Relaxed structures from a DFT study of Cl substituting for Al at the metastable form of the coincidence interface of IrAl(110) with O-terminated α-quartz SiO2(0001)

They can include metastable forms and reference structures, such as a clean host or a free molecule. Learned potentials proposed many of the starting structures, and made any amorphous part.

A periodic cell (Al62ClIr63O72Si30), relaxed in r2SCAN with the first 38 atoms held:
228
Lattice="0 8.4671 0 -14.9678 0 0 -0.5957 -0.9874 24.3808" pbc="T T T"
Al -13.239 5.797 0.033
Ir -11.657 3.868 0.146
Al -4.309 5.951 0.081
Ir -5.744 3.912 0.221
Ir -14.895 3.961 0.208
Ir -8.651 4.042 0.193
Ir -2.749 4.044 0.239
Ir -8.664 8.09 0.151
Ir -14.698 8.233 0.214
Ir -11.919 8.235 0.2
Ir -2.847 8.153 0.22
Ir -5.692 8.268 0.215
Si -12.256 1.557 21.5
Si -9.775 5.786 21.554
Si -14.774 5.717 21.72
Si -7.332 1.705 21.752
Si -2.222 1.683 21.795
Si -4.748 5.97 21.777
O -13.635 0.93 21.986
O -1.036 4.882 22.315
O -11.019 5.281 22.415
O -5.954 1.797 22.627
O -8.52 5.962 22.594
O -3.39 6.124 22.657
O -8.517 1.455 22.835
O -11.308 1.643 22.833
O -3.344 1.231 22.923
O -0.981 1.627 22.895
O -5.862 5.511 22.922
O -13.757 5.891 22.994
Al -14.227 0.885 23.607
Al -2.142 5.131 23.638
Al -4.931 0.855 23.801
Al -7.631 5.021 23.814
Al -10.921 5.033 24.148
Al -10.831 0.613 24.221
Al -1.972 0.691 24.34
Al -7.91 0.736 24.374
Ir -8.785 1.669 2.149
Al -13.245 3.769 2.091
Al -10.247 3.798 2.134
Al -10.274 8.022 2.076
Al -1.273 8.027 2.148
Ir -14.776 1.719 2.199
Ir -11.753 1.677 2.183
Ir -5.785 1.694 2.212
Ir -2.792 1.684 2.188
Al -7.269 3.808 2.172
Al -4.273 3.789 2.193
Al -1.305 3.821 2.228
Ir -14.752 5.912 2.184
Ir -11.772 5.908 2.157
Ir -8.789 5.924 2.178
Ir -5.791 5.921 2.191
Ir -2.774 5.944 2.238
Al -13.283 8.05 2.215
Al -7.268 8.018 2.168
Al -4.284 8.048 2.223
Al -13.265 1.7 4.25
Al -10.293 1.689 4.229
Al -7.287 1.692 4.246
Al -13.283 5.927 4.235
Al -10.274 5.931 4.228
Al -7.295 5.931 4.237
Al -4.283 1.696 4.265
Al -1.298 1.699 4.251
Ir -14.755 3.803 4.303
Ir -11.777 3.811 4.273
Ir -8.784 3.792 4.268
Ir -5.786 3.81 4.296
Ir -2.796 3.813 4.311
Al -4.291 5.935 4.255
Al -1.274 5.936 4.277
Ir -11.775 8.029 4.285
Ir -8.792 8.05 4.276
Ir -5.792 8.038 4.302
Ir -2.78 8.045 4.317
Ir -14.771 8.054 4.306
Ir -8.779 5.915 6.324
Ir -14.774 1.689 6.386
Ir -11.779 1.693 6.364
Ir -8.804 1.696 6.351
Ir -5.782 1.693 6.359
Ir -2.796 1.704 6.374
Al -13.274 3.819 6.421
Al -10.293 3.809 6.392
Al -7.282 3.808 6.387
Al -4.303 3.813 6.423
Al -1.28 3.815 6.415
Ir -14.762 5.933 6.381
Ir -11.79 5.927 6.35
Ir -5.788 5.926 6.364
Ir -2.793 5.922 6.372
Al -7.298 8.047 6.409
Al -10.304 8.05 6.405
Al -4.275 8.05 6.416
Al -13.273 8.044 6.454
Al -1.307 8.05 6.451
Al -7.28 1.691 8.427
Al -10.265 5.957 8.367
Ir -8.807 8.055 8.434
Ir -5.783 8.063 8.447
Al -13.264 1.718 8.479
Al -10.313 1.679 8.549
Al -4.289 1.701 8.537
Al -1.351 1.693 8.531
Ir -14.781 3.842 8.482
Ir -11.75 3.825 8.455
Ir -8.76 3.82 8.46
Ir -5.831 3.835 8.499
Ir -2.804 3.819 8.465
Al -7.306 5.954 8.484
Al -4.282 5.951 8.488
Al -1.319 5.964 8.506
Ir -11.805 8.046 8.522
Ir -14.772 8.057 8.511
Ir -2.824 8.066 8.487
Al -13.298 5.924 8.579
Ir -14.8 1.667 10.431
Ir -8.75 1.659 10.472
Ir -5.805 1.693 10.507
Ir -11.868 1.928 10.536
Ir -11.594 5.911 10.452
Ir -8.859 6.031 10.453
Ir -5.814 6 10.475
Al -7.321 -0.373 10.628
Al -4.273 3.895 10.65
Ir -14.927 5.991 10.586
Ir -2.812 6.037 10.562
Ir -2.904 1.607 10.681
Al -10.156 3.79 10.703
Ir -7.358 3.827 10.839
Ir -1.264 3.775 10.864
Ir -13.336 7.946 10.884
Al -13.416 3.867 11.08
Al -1.299 -0.332 11.331
Al -4.404 7.88 11.313
Cl -12.544 0.89 12.525
Al -7.229 5.797 12.5
Al -4.589 1.636 12.625
Al -12.72 6.042 12.619
Al -9.578 1.209 12.656
Al -1.969 5.239 12.782
Al -1.178 2.249 12.862
O -13.18 4.289 12.94
O -4.813 -0.099 13.135
O -1.091 0.304 13.105
O -7.568 4.166 13.072
O -10.015 -0.266 13.368
O -2.302 3.724 13.728
O -9.434 2.454 13.838
O -6.853 6.796 13.826
O -14.842 2.515 13.985
O -1.951 6.484 13.985
O -4.564 2.515 14.078
O -12.027 6.607 14.061
Si -8.459 3.615 14.333
Si -5.842 -0.573 14.366
Si -13.761 3.611 14.37
Si -11.008 7.756 14.55
Si -1.291 7.853 14.488
Si -3.536 3.497 14.793
O -6.681 0.708 14.879
O -9.294 4.855 14.955
O -14.461 4.875 15.097
O -11.897 0.48 15.201
O -4.288 4.87 15.155
O -12.585 3.011 15.317
O -2.206 0.388 15.378
O -14.97 7.43 15.412
O -7.417 3.141 15.484
O -4.952 7.363 15.602
O -10.041 7.26 15.743
Si -6.941 1.736 16.105
O -2.836 2.877 16.102
Si -12.064 1.729 16.184
Si -9.47 5.849 16.219
Si -14.499 6.064 16.187
Si -4.471 5.996 16.3
Si -2.221 1.464 16.583
O -13.041 6.251 16.848
O -10.634 2.029 16.886
O -5.576 1.955 16.946
O -8.046 6.118 16.929
O -3.063 6.257 17.02
O -8.099 1.18 17.085
O -0.746 1.729 17.136
O -13.131 1.344 17.348
O -10.55 5.254 17.269
O -5.529 5.525 17.424
O -0.574 5.623 17.362
O -3.214 0.94 17.739
Si -9.497 1.416 17.862
Si -11.976 5.656 17.918
Si -7.006 5.654 18.057
Si -1.992 5.78 18.117
Si -14.508 1.452 18.167
Si -4.671 1.474 18.19
O -9.912 -0.01 18.495
O -12.53 4.277 18.54
O -7.444 4.218 18.635
O -5.381 0.229 18.9
O -2.501 4.427 18.861
O -14.84 0.095 18.989
O -9.3 2.448 19.093
O -11.817 6.767 19.078
O -14.449 2.658 19.239
O -4.487 2.7 19.226
O -7.012 6.702 19.297
O -1.903 6.91 19.258
Si -10.839 -0.573 19.692
Si -8.454 3.639 19.749
Si -13.371 3.73 19.794
Si -3.524 3.777 19.931
Si -6.242 -0.545 20
Si -0.946 -0.519 20.025
O -11.653 0.662 20.308
O -9.425 4.768 20.341
O -14.147 4.971 20.453
O -4.495 4.875 20.626
O -7.267 0.468 20.713
O -1.931 0.609 20.653
O -12.423 3.049 20.9
O -9.977 7.242 20.882
O -7.542 3.09 20.972
O -2.667 3.049 21.105
O -5.215 7.362 21.133
O -15.192 7.198 21.244

A periodic cell (Al63Ir63O72Si30), relaxed in r2SCAN with the first 38 atoms held:
228
Lattice="0 8.4671 0 -14.9678 0 0 -0.5957 -0.9874 24.3808" pbc="T T T"
Al -13.239 5.797 0.033
Ir -11.657 3.868 0.146
Al -4.309 5.951 0.081
Ir -5.744 3.912 0.221
Ir -14.895 3.961 0.208
Ir -8.651 4.042 0.193
Ir -2.749 4.044 0.239
Ir -8.664 8.09 0.151
Ir -14.698 8.233 0.214
Ir -11.919 8.235 0.2
Ir -2.847 8.153 0.22
Ir -5.692 8.268 0.215
Si -12.256 1.557 21.5
Si -9.775 5.786 21.554
Si -14.774 5.717 21.72
Si -7.332 1.705 21.752
Si -2.222 1.683 21.795
Si -4.748 5.97 21.777
O -13.635 0.93 21.986
O -1.036 4.882 22.315
O -11.019 5.281 22.415
O -5.954 1.797 22.627
O -8.52 5.962 22.594
O -3.39 6.124 22.657
O -8.517 1.455 22.835
O -11.308 1.643 22.833
O -3.344 1.231 22.923
O -0.981 1.627 22.895
O -5.862 5.511 22.922
O -13.757 5.891 22.994
Al -14.227 0.885 23.607
Al -2.142 5.131 23.638
Al -4.931 0.855 23.801
Al -7.631 5.021 23.814
Al -10.921 5.033 24.148
Al -10.831 0.613 24.221
Al -1.972 0.691 24.34
Al -7.91 0.736 24.374
Al -13.241 3.774 2.093
Al -10.244 3.802 2.135
Al -10.271 8.027 2.079
Ir -14.77 1.723 2.202
Ir -11.748 1.682 2.186
Ir -8.781 1.673 2.152
Ir -5.781 1.697 2.214
Ir -2.785 1.689 2.191
Al -7.265 3.812 2.174
Al -4.269 3.793 2.195
Al -1.3 3.826 2.23
Ir -14.747 5.917 2.186
Ir -11.767 5.912 2.158
Ir -8.784 5.928 2.181
Ir -5.785 5.925 2.193
Ir -2.769 5.949 2.239
Al -7.264 8.022 2.17
Al -1.269 8.032 2.151
Al -13.279 8.055 2.218
Al -4.279 8.053 2.225
Al -10.289 1.698 4.236
Al -7.281 1.699 4.249
Al -13.275 5.935 4.238
Al -10.268 5.937 4.231
Al -7.288 5.938 4.241
Al -13.257 1.708 4.258
Al -4.275 1.703 4.268
Al -1.286 1.707 4.259
Ir -14.746 3.813 4.307
Ir -11.77 3.82 4.277
Ir -8.778 3.799 4.271
Ir -5.779 3.817 4.298
Ir -2.787 3.82 4.314
Al -4.282 5.942 4.258
Al -1.267 5.945 4.279
Ir -11.767 8.037 4.291
Ir -5.784 8.044 4.306
Ir -14.762 8.062 4.312
Ir -8.786 8.057 4.281
Ir -2.771 8.053 4.322
Ir -8.775 5.926 6.33
Ir -14.756 1.705 6.394
Ir -11.768 1.71 6.374
Ir -8.793 1.71 6.36
Ir -5.774 1.702 6.362
Ir -2.784 1.713 6.379
Al -13.265 3.827 6.433
Al -10.287 3.819 6.398
Al -7.274 3.82 6.391
Al -4.293 3.822 6.423
Al -1.264 3.824 6.42
Ir -14.751 5.948 6.387
Ir -11.782 5.935 6.357
Ir -5.779 5.936 6.367
Ir -2.78 5.932 6.377
Al -10.294 8.064 6.41
Al -7.29 8.058 6.415
Al -4.263 8.06 6.421
Al -13.263 8.062 6.46
Al -1.288 8.066 6.464
Al -7.277 1.708 8.433
Al -10.26 5.984 8.38
Ir -8.795 8.072 8.445
Ir -5.773 8.072 8.45
Al -13.234 1.735 8.531
Al -4.279 1.71 8.533
Al -1.324 1.703 8.542
Ir -14.768 3.844 8.496
Ir -11.738 3.836 8.481
Ir -8.758 3.848 8.463
Ir -5.819 3.847 8.497
Ir -2.789 3.824 8.465
Al -7.297 5.969 8.492
Al -4.268 5.962 8.487
Al -1.3 5.98 8.507
Ir -14.751 8.095 8.52
Ir -11.788 8.086 8.515
Ir -2.81 8.081 8.495
Al -10.306 1.692 8.565
Al -13.285 5.951 8.571
Ir -14.746 1.735 10.516
Ir -8.746 1.669 10.473
Ir -5.796 1.702 10.502
Ir -11.598 5.961 10.452
Ir -8.851 6.049 10.464
Ir -5.796 6.002 10.477
Al -7.3 -0.364 10.637
Al -4.25 3.906 10.648
Ir -14.897 6.001 10.56
Ir -2.8 6.071 10.556
Ir -2.872 1.609 10.676
Ir -11.801 1.872 10.695
Al -10.16 3.83 10.713
Ir -7.351 3.828 10.828
Ir -1.297 3.826 10.86
Al -13.258 3.925 11.026
Ir -13.287 7.942 10.978
Al -1.208 -0.305 11.325
Al -4.395 7.9 11.293
Al -10.047 1.391 12.542
Al -7.203 5.789 12.495
Al -13.344 1.271 12.585
Al -4.568 1.649 12.603
Al -12.711 6.197 12.631
Al -1.142 2.245 12.773
Al -1.894 5.215 12.77
O -13.139 4.43 12.95
O -4.794 -0.082 13.123
O -7.579 4.168 13.074
O -1.079 0.333 13.185
O -10.184 -0.157 13.271
O -14.396 2.336 13.745
O -9.594 2.577 13.745
O -2.091 3.652 13.802
O -6.857 6.817 13.812
O -4.459 2.551 14.036
O -1.977 6.462 13.968
O -12.067 6.616 14.156
Si -5.832 -0.56 14.339
Si -13.621 3.691 14.338
Si -8.547 3.65 14.292
Si -11.072 7.825 14.498
Si -1.33 7.818 14.509
Si -3.421 3.48 14.794
O -12.041 0.639 14.94
O -6.642 0.733 14.864
O -9.302 4.959 14.909
O -14.567 4.742 15.102
O -4.153 4.871 15.139
O -2.236 0.31 15.446
O -12.499 3.142 15.363
O -14.991 7.354 15.39
O -7.552 3.108 15.463
O -4.939 7.347 15.561
O -10.091 7.392 15.711
Si -6.962 1.745 16.084
Si -12.064 1.761 16.125
O -2.814 2.837 16.132
Si -14.566 5.981 16.172
Si -9.506 5.956 16.166
Si -4.474 5.984 16.271
Si -2.241 1.414 16.624
O -10.612 1.908 16.797
O -13.113 6.172 16.832
O -5.597 2.003 16.927
O -8.098 6.206 16.916
O -8.075 1.138 17.089
O -0.745 1.676 17.129
O -3.127 6.29 17.086
O -10.586 5.327 17.196
O -13.135 1.33 17.264
O -5.597 5.487 17.319
O -0.647 5.563 17.335
O -3.25 0.941 17.779
Si -9.483 1.378 17.839
Si -11.999 5.664 17.897
Si -7.047 5.67 18.007
Si -14.486 1.434 18.145
Si -2.033 5.775 18.138
Si -4.718 1.494 18.184
O -9.899 -0.029 18.502
O -7.502 4.236 18.578
O -12.478 4.277 18.559
O -5.443 0.248 18.873
O -2.535 4.42 18.871
O -14.803 0.089 18.988
O -9.342 2.464 19.03
O -11.856 6.804 19.031
O -14.406 2.659 19.189
O -4.531 2.704 19.236
O -7 6.686 19.274
O -1.87 6.907 19.264
Si -10.857 -0.573 19.682
Si -8.478 3.635 19.713
Si -13.356 3.734 19.793
Si -3.553 3.766 19.941
Si -6.255 -0.552 19.992
Si -0.92 -0.513 20.028
O -11.659 0.673 20.292
O -9.431 4.761 20.34
O -14.157 4.965 20.443
O -1.905 0.621 20.643
O -4.515 4.867 20.633
O -7.276 0.443 20.735
O -12.426 3.052 20.908
O -7.551 3.058 20.915
O -10.004 7.23 20.868
O -2.681 3.042 21.102
O -5.205 7.356 21.105
O -15.171 7.203 21.245

A periodic cell (Al62ClIr63O72Si30), relaxed in r2SCAN with the first 38 atoms held:
228
Lattice="0 8.4671 0 -14.9678 0 0 -0.5957 -0.9874 24.3808" pbc="T T T"
Al -13.239 5.797 0.033
Ir -11.657 3.868 0.146
Al -4.309 5.951 0.081
Ir -5.744 3.912 0.221
Ir -14.895 3.961 0.208
Ir -8.651 4.042 0.193
Ir -2.749 4.044 0.239
Ir -8.664 8.09 0.151
Ir -14.698 8.233 0.214
Ir -11.919 8.235 0.2
Ir -2.847 8.153 0.22
Ir -5.692 8.268 0.215
Si -12.256 1.557 21.5
Si -9.775 5.786 21.554
Si -14.774 5.717 21.72
Si -7.332 1.705 21.752
Si -2.222 1.683 21.795
Si -4.748 5.97 21.777
O -13.635 0.93 21.986
O -1.036 4.882 22.315
O -11.019 5.281 22.415
O -5.954 1.797 22.627
O -8.52 5.962 22.594
O -3.39 6.124 22.657
O -8.517 1.455 22.835
O -11.308 1.643 22.833
O -3.344 1.231 22.923
O -0.981 1.627 22.895
O -5.862 5.511 22.922
O -13.757 5.891 22.994
Al -14.227 0.885 23.607
Al -2.142 5.131 23.638
Al -4.931 0.855 23.801
Al -7.631 5.021 23.814
Al -10.921 5.033 24.148
Al -10.831 0.613 24.221
Al -1.972 0.691 24.34
Al -7.91 0.736 24.374
Ir -8.783 1.661 2.148
Al -13.244 3.761 2.093
Al -10.247 3.788 2.135
Al -10.273 8.011 2.074
Al -1.272 8.016 2.148
Ir -14.775 1.709 2.203
Ir -11.752 1.668 2.183
Ir -5.779 1.686 2.21
Ir -2.787 1.677 2.191
Al -7.267 3.798 2.171
Al -4.269 3.779 2.193
Al -1.3 3.811 2.23
Ir -14.749 5.903 2.191
Ir -11.771 5.897 2.16
Ir -8.788 5.914 2.179
Ir -5.786 5.912 2.192
Ir -2.769 5.934 2.24
Al -13.283 8.036 2.215
Al -7.265 8.007 2.165
Al -4.278 8.038 2.223
Al -13.265 1.685 4.245
Al -10.29 1.674 4.222
Al -7.278 1.677 4.237
Al -13.279 5.909 4.244
Al -10.275 5.912 4.233
Al -7.292 5.916 4.234
Al -4.276 1.682 4.268
Al -1.296 1.685 4.254
Ir -14.752 3.789 4.314
Ir -11.775 3.796 4.279
Ir -8.781 3.777 4.27
Ir -5.782 3.797 4.295
Ir -2.789 3.799 4.316
Al -4.282 5.92 4.254
Al -1.268 5.921 4.285
Ir -14.769 8.036 4.311
Ir -11.772 8.009 4.28
Ir -8.788 8.032 4.271
Ir -5.784 8.023 4.298
Ir -2.772 8.03 4.322
Ir -11.778 1.665 6.344
Ir -8.791 1.671 6.337
Ir -8.772 5.896 6.33
Ir -14.767 1.664 6.384
Ir -5.779 1.671 6.358
Ir -2.784 1.681 6.382
Al -13.271 3.798 6.441
Al -10.285 3.788 6.394
Al -7.276 3.786 6.384
Al -4.3 3.789 6.417
Al -1.271 3.793 6.431
Ir -14.757 5.915 6.403
Ir -11.793 5.907 6.367
Ir -5.781 5.907 6.358
Ir -2.787 5.905 6.378
Al -13.279 8.019 6.446
Al -10.299 8.021 6.388
Al -7.286 8.026 6.394
Al -4.263 8.032 6.414
Al -1.296 8.031 6.472
Al -7.277 1.663 8.442
Al -10.245 5.919 8.38
Ir -8.798 8.029 8.418
Ir -5.779 8.037 8.437
Al -13.265 1.732 8.462
Al -10.273 1.67 8.47
Al -4.289 1.676 8.529
Ir -14.798 3.801 8.499
Ir -11.717 3.792 8.46
Ir -8.735 3.78 8.475
Ir -5.829 3.801 8.498
Ir -2.817 3.789 8.457
Al -7.288 5.929 8.47
Al -4.287 5.923 8.478
Al -1.321 5.941 8.518
Ir -14.757 8.045 8.531
Ir -11.782 8.042 8.481
Ir -2.82 8.044 8.502
Al -1.344 1.672 8.567
Al -13.304 5.876 8.63
Ir -14.726 1.644 10.463
Ir -8.79 1.587 10.491
Ir -5.796 1.645 10.511
Ir -11.798 1.655 10.456
Ir -11.55 5.867 10.46
Ir -8.784 5.992 10.476
Ir -5.811 5.962 10.475
Al -7.289 -0.414 10.614
Ir -15.024 5.922 10.627
Ir -2.857 6.002 10.559
Ir -2.925 1.573 10.682
Al -10.189 3.743 10.664
Al -4.3 3.867 10.651
Ir -1.323 3.734 10.84
Ir -7.311 3.785 10.87
Ir -13.293 7.755 10.969
Al -10.354 7.991 11.111
Al -1.296 -0.348 11.305
Al -4.418 7.849 11.346
Cl -13.135 1.128 12.358
Al -7.23 5.789 12.506
Al -4.6 1.627 12.638
Al -12.665 5.771 12.635
Al -9.477 1.486 12.726
Al -1.945 5.258 12.766
Al -1.196 2.274 12.893
O -10.31 -0.052 13.028
O -1.112 0.309 13.081
O -7.505 4.164 13.141
O -4.834 -0.101 13.158
O -13.141 4.223 13.192
O -2.33 3.755 13.706
O -6.936 6.868 13.801
O -2.007 6.509 13.966
O -12.016 6.634 13.981
O -14.941 2.508 14.103
O -9.342 2.477 14.081
O -4.564 2.522 14.082
Si -5.893 -0.541 14.371
Si -8.36 3.693 14.447
Si -11.081 7.839 14.404
Si -13.853 3.616 14.499
Si -1.336 7.872 14.469
Si -3.544 3.52 14.79
O -6.705 0.766 14.88
O -9.224 4.944 14.978
O -11.911 0.58 15.066
O -14.632 4.846 15.225
O -4.312 4.883 15.163
O -2.247 0.421 15.353
O -15.034 7.446 15.412
O -9.912 7.416 15.441
O -12.739 3.016 15.534
O -7.32 3.232 15.597
O -5.03 7.365 15.611
Si -6.92 1.768 16.143
O -2.829 2.905 16.096
Si -9.469 6.031 16.145
Si -12.116 1.697 16.217
Si -14.601 6.093 16.227
Si -4.531 6.003 16.306
Si -2.207 1.491 16.566
O -10.674 1.983 16.9
O -13.134 6.305 16.861
O -5.546 1.918 16.973
O -8.096 6.278 16.957
O -8.109 1.215 17.087
O -0.717 1.73 17.1
O -10.622 5.505 17.141
O -3.144 6.289 17.058
O -13.125 1.142 17.364
O -5.608 5.517 17.403
O -0.645 5.719 17.446
O -3.17 0.967 17.754
Si -9.513 1.407 17.866
Si -12.031 5.736 17.895
Si -7.071 5.693 18.052
Si -14.507 1.401 18.15
Si -4.642 1.441 18.215
Si -2.081 5.803 18.16
O -9.912 -0.035 18.478
O -12.482 4.323 18.536
O -7.542 4.249 18.585
O -2.564 4.412 18.849
O -5.347 0.173 18.892
O -14.922 0.073 18.978
O -9.332 2.434 19.102
O -11.867 6.809 19.089
O -14.379 2.642 19.177
O -4.508 2.652 19.278
O -7.023 6.692 19.33
O -2.014 6.893 19.341
Si -10.845 -0.568 19.69
Si -8.482 3.633 19.742
Si -13.343 3.738 19.771
Si -3.55 3.758 19.947
Si -6.233 -0.552 20.006
Si -1 -0.539 20.037
O -11.633 0.677 20.309
O -9.447 4.756 20.348
O -14.153 4.951 20.452
O -4.518 4.863 20.634
O -7.252 0.478 20.701
O -1.958 0.607 20.661
O -12.414 3.049 20.889
O -7.543 3.082 20.946
O -9.976 7.235 20.868
O -2.66 3.056 21.111
O -5.211 7.366 21.145
O -15.198 7.194 21.236

A periodic cell (Al62ClIr63O72Si30), relaxed in r2SCAN with the first 38 atoms held:
228
Lattice="0 8.4671 0 -14.9678 0 0 -0.5957 -0.9874 24.3808" pbc="T T T"
Al -13.239 5.797 0.033
Ir -11.657 3.868 0.146
Al -4.309 5.951 0.081
Ir -5.744 3.912 0.221
Ir -14.895 3.961 0.208
Ir -8.651 4.042 0.193
Ir -2.749 4.044 0.239
Ir -8.664 8.09 0.151
Ir -14.698 8.233 0.214
Ir -11.919 8.235 0.2
Ir -2.847 8.153 0.22
Ir -5.692 8.268 0.215
Si -12.256 1.557 21.5
Si -9.775 5.786 21.554
Si -14.774 5.717 21.72
Si -7.332 1.705 21.752
Si -2.222 1.683 21.795
Si -4.748 5.97 21.777
O -13.635 0.93 21.986
O -1.036 4.882 22.315
O -11.019 5.281 22.415
O -5.954 1.797 22.627
O -8.52 5.962 22.594
O -3.39 6.124 22.657
O -8.517 1.455 22.835
O -11.308 1.643 22.833
O -3.344 1.231 22.923
O -0.981 1.627 22.895
O -5.862 5.511 22.922
O -13.757 5.891 22.994
Al -14.227 0.885 23.607
Al -2.142 5.131 23.638
Al -4.931 0.855 23.801
Al -7.631 5.021 23.814
Al -10.921 5.033 24.148
Al -10.831 0.613 24.221
Al -1.972 0.691 24.34
Al -7.91 0.736 24.374
Al -13.239 3.759 2.093
Al -10.242 3.785 2.139
Al -10.27 8.01 2.077
Al -1.269 8.017 2.149
Ir -14.768 1.709 2.203
Ir -11.745 1.668 2.19
Ir -8.779 1.658 2.156
Ir -5.781 1.684 2.215
Ir -2.785 1.676 2.192
Al -7.266 3.797 2.176
Al -4.272 3.777 2.196
Al -1.298 3.81 2.228
Ir -14.745 5.904 2.188
Ir -11.765 5.895 2.162
Ir -8.784 5.912 2.184
Ir -5.785 5.91 2.196
Ir -2.768 5.934 2.238
Al -13.278 8.038 2.216
Al -7.263 8.004 2.168
Al -4.279 8.038 2.224
Al -10.287 1.671 4.239
Al -13.271 5.91 4.243
Al -10.266 5.909 4.236
Al -7.288 5.911 4.246
Al -13.255 1.683 4.256
Al -7.275 1.673 4.25
Al -4.276 1.68 4.27
Al -1.286 1.685 4.257
Ir -14.743 3.79 4.307
Ir -11.766 3.794 4.291
Ir -8.776 3.771 4.285
Ir -5.783 3.793 4.307
Ir -2.786 3.798 4.31
Al -4.281 5.918 4.258
Al -1.265 5.922 4.278
Ir -14.761 8.039 4.309
Ir -11.766 8.008 4.283
Ir -8.781 8.028 4.279
Ir -5.782 8.02 4.305
Ir -2.77 8.03 4.319
Ir -8.769 5.893 6.343
Ir -11.77 1.647 6.376
Ir -14.756 1.671 6.395
Ir -8.786 1.658 6.356
Ir -5.773 1.668 6.37
Ir -2.78 1.684 6.376
Al -13.269 3.794 6.432
Al -10.27 3.778 6.411
Al -7.286 3.78 6.425
Al -4.286 3.789 6.416
Al -1.263 3.794 6.411
Ir -14.753 5.917 6.386
Ir -11.774 5.916 6.368
Ir -5.775 5.901 6.37
Ir -2.778 5.904 6.373
Al -10.286 8.02 6.39
Al -7.279 8.019 6.41
Al -4.262 8.029 6.417
Al -13.267 8.022 6.453
Al -1.289 8.035 6.457
Ir -11.761 3.801 8.419
Al -10.245 5.871 8.412
Ir -8.808 8.017 8.431
Al -13.251 1.7 8.526
Al -10.29 1.694 8.509
Al -7.263 1.658 8.454
Al -4.266 1.671 8.534
Al -1.32 1.672 8.543
Ir -14.794 3.819 8.491
Ir -8.725 3.759 8.507
Ir -5.787 3.801 8.501
Ir -2.781 3.796 8.454
Al -7.286 5.913 8.487
Al -4.254 5.928 8.487
Al -1.3 5.94 8.525
Ir -14.754 8.025 8.517
Ir -11.751 8.007 8.54
Ir -5.772 8.028 8.46
Ir -2.807 8.046 8.481
Al -13.294 5.895 8.579
Ir -14.786 1.619 10.495
Ir -8.774 1.597 10.5
Ir -5.768 1.642 10.518
Ir -11.72 1.853 10.54
Ir -11.628 5.799 10.465
Ir -5.782 5.943 10.481
Ir -8.8 5.987 10.48
Al -7.323 -0.417 10.606
Al -4.185 3.865 10.648
Ir -14.85 6.003 10.618
Ir -2.792 6.055 10.565
Ir -2.878 1.569 10.677
Ir -13.198 -0.392 10.806
Ir -7.237 3.767 10.827
Ir -1.329 3.784 10.9
Al -10.521 7.997 11.121
Al -13.73 3.773 11.241
Al -4.423 7.861 11.324
Al -1.227 -0.371 11.359
Cl -10.868 3.834 11.626
Al -7.182 5.797 12.495
Al -13.03 6.128 12.53
Al -4.54 1.626 12.63
Al -9.298 1.309 12.78
Al -1.962 5.244 12.805
Al -1.139 2.211 12.852
O -10.332 -0.114 13.031
O -13.33 4.333 12.991
O -1.122 0.292 13.132
O -7.601 4.18 13.067
O -4.815 -0.1 13.153
O -2.294 3.743 13.766
O -6.916 6.857 13.814
O -12.224 6.703 13.94
O -14.845 2.473 14.032
O -2.025 6.495 14.007
O -9.265 2.366 14.093
O -4.558 2.526 14.072
Si -5.872 -0.537 14.364
Si -13.841 3.639 14.424
Si -8.373 3.663 14.41
Si -11.191 7.834 14.373
Si -1.368 7.863 14.511
Si -3.545 3.517 14.801
O -6.704 0.763 14.864
O -11.954 0.632 14.998
O -9.281 4.874 14.965
O -14.582 4.877 15.15
O -4.321 4.884 15.158
O -2.279 0.413 15.388
O -12.635 3.11 15.38
O -10.057 7.333 15.415
O -15.059 7.446 15.449
O -7.282 3.255 15.538
O -5.01 7.38 15.608
Si -12.114 1.765 16.136
Si -6.922 1.787 16.113
O -2.884 2.899 16.134
Si -9.524 5.979 16.119
Si -14.604 6.08 16.221
Si -4.539 6.005 16.3
Si -2.251 1.489 16.595
O -10.685 2.003 16.855
O -13.144 6.295 16.865
O -8.143 6.267 16.909
O -8.132 1.249 17.042
O -5.563 1.924 16.967
O -0.761 1.754 17.112
O -3.158 6.274 17.068
O -10.64 5.447 17.151
O -13.166 1.269 17.27
O -5.643 5.536 17.378
O -0.66 5.636 17.401
O -3.2 0.954 17.784
Si -9.531 1.426 17.834
Si -12.041 5.722 17.902
Si -7.111 5.704 18.017
Si -14.522 1.434 18.128
Si -4.674 1.447 18.221
Si -2.077 5.784 18.15
O -9.931 -0.016 18.45
O -12.504 4.313 18.534
O -7.568 4.259 18.561
O -5.392 0.185 18.889
O -2.567 4.41 18.861
O -14.888 0.085 18.95
O -9.352 2.446 19.075
O -11.865 6.81 19.077
O -14.397 2.646 19.187
O -4.531 2.661 19.277
O -7.068 6.706 19.295
O -1.964 6.9 19.302
Si -10.842 -0.563 19.677
Si -8.491 3.632 19.728
Si -13.354 3.734 19.778
Si -6.265 -0.561 20
Si -0.968 -0.527 20.019
Si -3.561 3.755 19.95
O -11.633 0.675 20.306
O -9.451 4.748 20.353
O -14.155 4.952 20.452
O -4.523 4.86 20.637
O -7.272 0.463 20.717
O -1.932 0.613 20.653
O -9.97 7.23 20.848
O -12.415 3.047 20.887
O -7.543 3.067 20.918
O -2.67 3.05 21.11
O -5.228 7.349 21.122
O -15.18 7.195 21.22
